Relaxed structures from a DFT study of the 180° domain wall on (11-20) in wurtzite Al0.500Sc0.250Ga0.250N

They can include metastable forms and reference structures, such as a clean host or a free molecule. Learned potentials proposed many of the starting structures, and made any amorphous part.

The alloy with the wall at one place (60 Al, 30 Ga, 120 N and 30 Sc atoms), relaxed in r2SCAN+rVV10:
240
Lattice="10.1876 0 0 0 11.1895 0 -0.0607 2.8145 24.3017" pbc="T T T"
N 0.252 4.831 0.704
N 5.414 4.877 0.731
N 2.948 2.893 0.819
Sc 2.362 4.837 0.832
Al 10.001 8.678 0.843
Ga 4.806 8.761 0.786
N 0.263 10.495 0.801
Ga 4.904 3.031 0.858
Al 9.865 3.048 0.876
Al 7.356 4.909 0.875
N 8.11 8.525 0.87
N 2.821 8.791 0.932
Sc 7.529 10.48 0.882
Al 2.237 10.575 0.9
N 5.405 10.589 0.909
N 7.952 3.153 1.058
N 0.434 2.133 2.331
N 5.471 7.829 2.301
N 2.89 0.304 2.427
Al 4.8 0.343 2.433
Ga 9.949 0.31 2.408
Al 2.315 2.099 2.393
Sc 9.93 5.92 2.396
Ga 7.382 7.724 2.442
N 0.392 7.872 2.419
N 5.438 2.138 2.495
N 7.797 5.815 2.493
Sc 4.909 5.88 2.458
Al 2.279 7.837 2.475
N 8.012 0.434 2.568
Al 7.343 2.203 2.559
N 2.792 5.991 2.551
N 0.422 10.526 3.949
N 2.861 3.112 3.965
Sc 4.925 8.741 4.034
Ga 9.896 8.716 4.034
N 2.854 8.772 4.012
Al 2.317 10.581 3.987
N 5.4 10.749 4.044
Al 4.802 3.052 4.065
N 7.885 3.09 4.143
Sc 9.981 3.1 4.072
N 5.455 4.805 4.131
Al 7.332 4.902 4.118
Al 2.287 4.951 4.074
N 0.399 5.058 4.135
N 7.896 8.706 4.099
Ga 7.335 10.632 4.097
N 2.912 11.519 5.533
N 7.98 5.875 5.638
Sc 9.908 11.466 5.646
Al 4.823 11.576 5.632
Ga 2.322 2.187 5.665
N 5.371 2.183 5.653
Al 7.291 2.178 5.695
N 2.89 5.719 5.676
Ga 4.83 5.758 5.684
Al 9.879 5.883 5.66
N 5.512 7.581 5.651
N 0.147 7.748 5.707
Sc 2.258 7.697 5.681
Al 7.408 7.7 5.683
N 7.835 11.539 5.747
N 0.392 2.188 5.796
N 0.284 4.867 7.144
Al 4.82 3.033 7.247
N 7.996 3.039 7.248
N 5.4 10.693 7.223
Al 9.9 3.08 7.282
N 5.423 4.808 7.254
Ga 2.245 4.875 7.297
Ga 7.36 4.912 7.256
Sc 4.966 8.675 7.319
N 7.843 8.703 7.309
Al 9.813 8.685 7.283
N 0.247 10.456 7.326
Sc 2.334 10.563 7.308
Al 7.316 10.6 7.295
N 2.915 3.032 7.358
N 2.913 8.591 7.41
N 5.51 2.158 8.765
Al 7.391 2.183 8.833
N 0.365 7.795 8.759
N 0.307 2.226 8.89
Al 2.216 2.198 8.938
Sc 4.855 5.873 8.945
N 7.803 5.929 8.904
Sc 9.927 5.856 8.855
Al 2.257 7.725 8.93
Al 7.328 7.768 8.942
Ga 4.838 11.532 8.901
N 7.897 11.51 8.884
Ga 9.87 11.529 8.854
N 2.714 5.866 8.969
N 2.898 11.63 8.977
N 5.458 7.825 9.091
N 7.997 3.186 10.344
N 0.391 10.62 10.374
Sc 4.8 3.033 10.499
N 2.703 3.118 10.534
Al 9.914 3.124 10.492
Al 7.364 4.98 10.501
N 7.904 8.632 10.512
Sc 9.988 8.678 10.508
N 5.323 10.524 10.549
Ga 7.298 10.496 10.488
Ga 2.317 10.58 10.495
N 0.321 4.898 10.57
Al 2.199 4.938 10.557
N 2.824 8.62 10.563
Al 4.769 8.697 10.583
N 5.487 4.955 10.671
N 5.44 1.988 12.125
Sc 7.476 2.144 12.089
Al 2.187 2.221 12.143
N 2.816 5.84 12.122
N 7.937 5.932 12.066
Ga 9.898 5.856 12.137
N 5.427 7.82 12.144
Al 7.322 7.753 12.098
N 7.936 11.337 12.118
Sc 10.006 11.446 12.123
Al 4.772 11.458 12.12
N 2.852 11.613 12.064
N 0.219 2.286 12.152
Ga 4.771 5.96 12.171
N 0.381 7.67 12.243
Al 2.262 7.659 12.172
N 0.363 4.857 13.629
N 7.931 8.675 13.646
N 2.795 3.064 13.74
Al 9.843 3.171 13.747
Al 2.286 4.882 13.699
Ga 7.326 5.038 13.675
N 2.959 8.48 13.681
Al 4.844 8.635 13.733
Al 9.889 8.654 13.69
N 0.415 10.353 13.717
Ga 7.296 10.483 13.707
Sc 4.925 3.105 13.762
N 7.868 3.179 13.847
N 5.351 5.109 13.785
Sc 2.509 10.477 13.775
N 5.214 10.52 13.767
N 9.945 7.806 15.326
Al 2.922 2.161 15.449
N 9.906 2.319 15.428
N 2.462 5.788 15.397
Sc 0.324 5.878 15.381
Al 5.502 5.957 15.437
N 7.435 5.986 15.362
Ga 2.991 7.647 15.427
N 4.998 7.745 15.397
Ga 7.983 7.806 15.41
Sc 0.262 11.529 15.398
Al 5.47 11.497 15.439
N 7.424 11.504 15.408
N 4.843 2.065 15.533
Al 7.996 2.156 15.461
N 2.351 11.582 15.526
N 7.34 2.9 17.041
Al 5.465 3.026 17.007
Al 0.388 3.126 17.008
N 2.313 3.148 16.953
Al 3.012 4.936 16.993
N 4.986 4.917 16.996
Sc 7.891 4.908 17.036
N 9.936 4.869 17.049
Sc 0.324 8.717 17.031
N 2.422 8.664 17.003
Ga 5.518 8.68 16.994
N 4.963 10.548 16.995
Ga 2.997 10.553 17.03
Al 7.95 10.577 17.032
N 7.487 8.726 17.081
N 9.803 10.604 17.055
N 4.85 2.159 18.538
N 4.846 7.686 18.508
Ga 2.908 2.172 18.561
N 9.941 2.305 18.616
N 2.471 5.898 18.574
Al 5.458 5.916 18.608
Al 2.964 7.733 18.564
N 2.407 11.457 18.644
Ga 5.486 11.518 18.633
N 7.474 11.507 18.638
Al 8.04 13.339 18.622
Sc 0.371 5.866 18.698
N 7.372 6.005 18.717
Al 8.017 7.796 18.706
Sc 0.33 11.519 18.702
N 9.903 7.817 18.799
N 2.287 3.215 20.108
N 7.521 3.023 20.231
Al 0.356 3.097 20.228
Al 2.957 4.997 20.187
N 4.852 5.08 20.192
N 2.37 8.675 20.15
Sc 5.387 8.7 20.228
Al 2.933 10.55 20.206
Sc 5.446 3.087 20.267
Ga 8.011 4.958 20.258
Al 0.388 8.715 20.309
N 7.445 8.694 20.266
Ga 8.022 10.535 20.268
N 4.832 10.695 20.285
N 9.94 4.843 20.352
N 9.958 10.496 20.401
N 2.214 11.404 21.697
Ga 5.478 5.937 21.827
N 7.443 6.022 21.784
Ga 2.931 7.686 21.811
Al 8.028 7.816 21.842
Al 8.094 13.292 21.812
Sc 2.773 13.355 21.847
N 2.438 5.779 21.854
N 9.912 7.88 21.865
Al 0.356 11.447 21.887
Al 5.491 11.47 21.898
N 7.421 11.492 21.873
N 10.042 13.312 21.86
Sc 0.334 5.889 22
N 4.857 7.749 21.981
N 4.839 13.227 21.955
N 7.451 2.951 23.323
N 2.232 8.58 23.335
N 4.982 4.89 23.424
Al 0.339 8.685 23.418
Sc 2.775 10.52 23.442
N 4.915 10.504 23.423
Ga 8.047 10.475 23.445
Ga 5.471 3.014 23.456
Al 0.318 3.105 23.49
Al 3.002 4.869 23.451
Sc 7.761 4.95 23.516
N 7.426 8.639 23.464
Al 5.493 8.705 23.454
N 10.118 10.537 23.501
N 2.244 3.165 23.574
N 9.855 4.837 23.616
